Relaxed crystal structures

Ag16FeAl7B8O32 (P1), relaxed in r2SCAN:
{"group": "P1", "cell": {"a": 9.656, "b": 9.747, "c": 10.168, "alpha": 60.63, "beta": 61.54, "gamma": 89.95}, "sites": [["B", "1a", 0.005, 0.995, 0.989], ["Al", "1a", 0.4896, -0.0019, 0.0049], ["Al", "1a", -0.0127, 0.5162, 0.9923], ["Al", "1a", 0.4887, 0.5, 0.0023], ["Al", "1a", -0.007, 0.001, 0.5136], ["Al", "1a", 0.4664, 0.984, 0.5196], ["Al", "1a", -0.009, 0.5005, 0.505], ["Al", "1a", 0.4908, 0.5018, 0.5021], ["Ag", "1a", 0.2448, 0.2458, 1.0028], ["Ag", "1a", 0.7408, 0.2469, 0.9933], ["Ag", "1a", 0.2474, 0.754, -0.0012], ["Ag", "1a", 0.7377, 0.7447, 0.0085], ["Ag", "1a", 0.2427, 0.2516, 0.4991], ["Ag", "1a", 0.7343, 0.2595, 0.5082], ["Ag", "1a", 0.243, 0.7444, 0.498], ["Ag", "1a", 0.7382, 0.7318, 0.5078], ["Ag", "1a", 0.1192, 0.3884, 0.2491], ["Ag", "1a", 0.6025, 0.3758, 0.2636], ["Ag", "1a", 0.1164, 0.8775, 0.2554], ["Ag", "1a", 0.6297, 0.8761, 0.2383], ["Ag", "1a", 0.1081, 0.3653, 0.7634], ["Ag", "1a", 0.6138, 0.3712, 0.7564], ["Ag", "1a", 0.1119, 0.8749, 0.7608], ["Ag", "1a", 0.6159, 0.8817, 0.7495], ["B", "1a", 0.363, 0.1235, 0.2537], ["Fe", "1a", 0.8695, 0.1192, 0.2427], ["B", "1a", 0.3655, 0.6244, 0.2521], ["B", "1a", 0.8782, 0.6416, 0.2376], ["B", "1a", 0.3563, 0.1209, 0.7558], ["B", "1a", 0.8714, 0.1156, 0.7681], ["B", "1a", 0.353, 0.615, 0.7625], ["B", "1a", 0.8635, 0.6339, 0.7458], ["O", "1a", 0.0079, 0.052, 0.0967], ["O", "1a", 0.476, 0.0705, 0.1378], ["O", "1a", 0.9823, 0.5819, 0.1274], ["O", "1a", 0.4768, 0.5695, 0.1375], ["O", "1a", 0.9801, 0.0637, 0.6528], ["O", "1a", 0.466, 0.0598, 0.6468], ["O", "1a", 0.977, 0.5809, 0.631], ["O", "1a", 0.4684, 0.5629, 0.6463], ["O", "1a", 0.89, 0.8195, 0.1115], ["O", "1a", 0.3657, 0.7926, 0.1369], ["O", "1a", 0.8426, 0.3231, 0.1226], ["O", "1a", 0.3648, 0.2932, 0.1373], ["O", "1a", 0.8579, 0.8022, 0.6329], ["O", "1a", 0.341, 0.7791, 0.6542], ["O", "1a", 0.8714, 0.2894, 0.6567], ["O", "1a", 0.3686, 0.2931, 0.6355], ["O", "1a", 0.1798, 0.0074, 0.8673], ["O", "1a", 0.6985, 0.0081, 0.8814], ["O", "1a", 0.1844, 0.4954, 0.8816], ["O", "1a", 0.6953, 0.5148, 0.8654], ["O", "1a", 0.1934, 0.0081, 0.3708], ["O", "1a", 0.661, 0.9691, 0.3997], ["O", "1a", 0.1959, 0.5089, 0.3713], ["O", "1a", 0.7026, 0.5323, 0.3563], ["O", "1a", 0.9349, 0.1076, 0.8829], ["O", "1a", 0.4136, 0.1153, 0.8702], ["O", "1a", 0.925, 0.643, 0.8499], ["O", "1a", 0.4129, 0.6196, 0.8702], ["O", "1a", 0.9291, 0.1431, 0.3818], ["O", "1a", 0.4167, 0.1216, 0.3683], ["O", "1a", 0.9307, 0.6294, 0.357], ["O", "1a", 0.4231, 0.6252, 0.3629]]}

Ag16FeAl7B8O32 (P1), relaxed in r2SCAN:
{"group": "P1", "cell": {"a": 9.575, "b": 9.615, "c": 10.151, "alpha": 62.39, "beta": 61.87, "gamma": 90.43}, "sites": [["Ag", "1a", 0.993, 0.973, 0.013], ["Al", "1a", 0.5712, 0.0025, -0.0061], ["Al", "1a", 0.046, 0.4847, 1.0143], ["Al", "1a", 0.5539, 0.4871, -0.002], ["Al", "1a", 0.0611, -0.014, 0.5057], ["Al", "1a", 0.543, -0.0099, 0.5121], ["Al", "1a", 0.0654, 0.4979, 0.4954], ["Al", "1a", 0.5503, 0.4843, 0.5076], ["Ag", "1a", 0.2925, 0.2262, 0.021], ["Ag", "1a", 0.8067, 0.2331, 0.0159], ["Ag", "1a", 0.309, 0.739, -0.0012], ["Ag", "1a", 0.8104, 0.756, 0.9907], ["Ag", "1a", 0.3194, 0.2553, 0.4884], ["Ag", "1a", 0.7847, 0.2044, 0.5375], ["Ag", "1a", 0.3071, 0.7464, 0.4888], ["Ag", "1a", 0.808, 0.7458, 0.5008], ["Ag", "1a", 0.1776, 0.3631, 0.2547], ["Ag", "1a", 0.6759, 0.3698, 0.2521], ["Ag", "1a", 0.1842, 0.8705, 0.2215], ["Ag", "1a", 0.6598, 0.8655, 0.275], ["Fe", "1a", 0.1821, 0.3606, 0.7659], ["Ag", "1a", 0.6865, 0.3737, 0.7437], ["Ag", "1a", 0.1711, 0.8693, 0.777], ["Ag", "1a", 0.6792, 0.8551, 0.7567], ["B", "1a", 0.43, 0.1157, 0.2532], ["B", "1a", 0.9236, 0.1109, 0.2714], ["B", "1a", 0.4419, 0.6232, 0.24], ["B", "1a", 0.9104, 0.5893, 0.2813], ["B", "1a", 0.4207, 0.1124, 0.7678], ["B", "1a", 0.9534, 0.1443, 0.7237], ["B", "1a", 0.4227, 0.6142, 0.7486], ["B", "1a", 0.932, 0.6081, 0.7585], ["O", "1a", 0.0376, 0.0582, 0.1636], ["O", "1a", 0.5514, 0.067, 0.1369], ["O", "1a", 1.0351, 0.5524, 0.1516], ["O", "1a", 0.5537, 0.5663, 0.1242], ["O", "1a", 1.0571, 0.0633, 0.6356], ["O", "1a", 0.5331, 0.0805, 0.6308], ["O", "1a", 0.0535, 0.5414, 0.654], ["O", "1a", 0.5405, 0.5705, 0.6299], ["O", "1a", 0.8644, 0.7318, 0.2005], ["O", "1a", 0.4532, 0.7956, 0.1252], ["O", "1a", 0.9203, 0.2799, 0.1564], ["O", "1a", 0.4278, 0.2829, 0.1412], ["O", "1a", 0.9417, 0.7779, 0.6394], ["O", "1a", 0.4155, 0.7835, 0.65], ["O", "1a", 0.9474, 0.2963, 0.5997], ["O", "1a", 0.3951, 0.2879, 0.672], ["O", "1a", 0.2692, 0.9878, 0.8901], ["O", "1a", 0.7853, 0.0271, 0.8638], ["O", "1a", 0.2469, 0.4929, 0.8522], ["O", "1a", 0.761, 0.5, 0.8575], ["O", "1a", 0.2643, -0.0008, 0.3612], ["O", "1a", 0.7507, -0.0016, 0.3884], ["O", "1a", 0.2702, 0.5175, 0.3475], ["O", "1a", 0.7476, 0.4568, 0.4069], ["O", "1a", 1.0353, 0.1979, 0.7959], ["O", "1a", 0.503, 0.1286, 0.8566], ["O", "1a", 0.9726, 0.605, 0.8821], ["O", "1a", 0.467, 0.6001, 0.8753], ["O", "1a", 0.9793, 0.1125, 0.3858], ["O", "1a", 0.481, 0.1159, 0.3696], ["O", "1a", 0.9777, 0.6106, 0.3782], ["O", "1a", 0.4931, 0.6109, 0.3608]]}
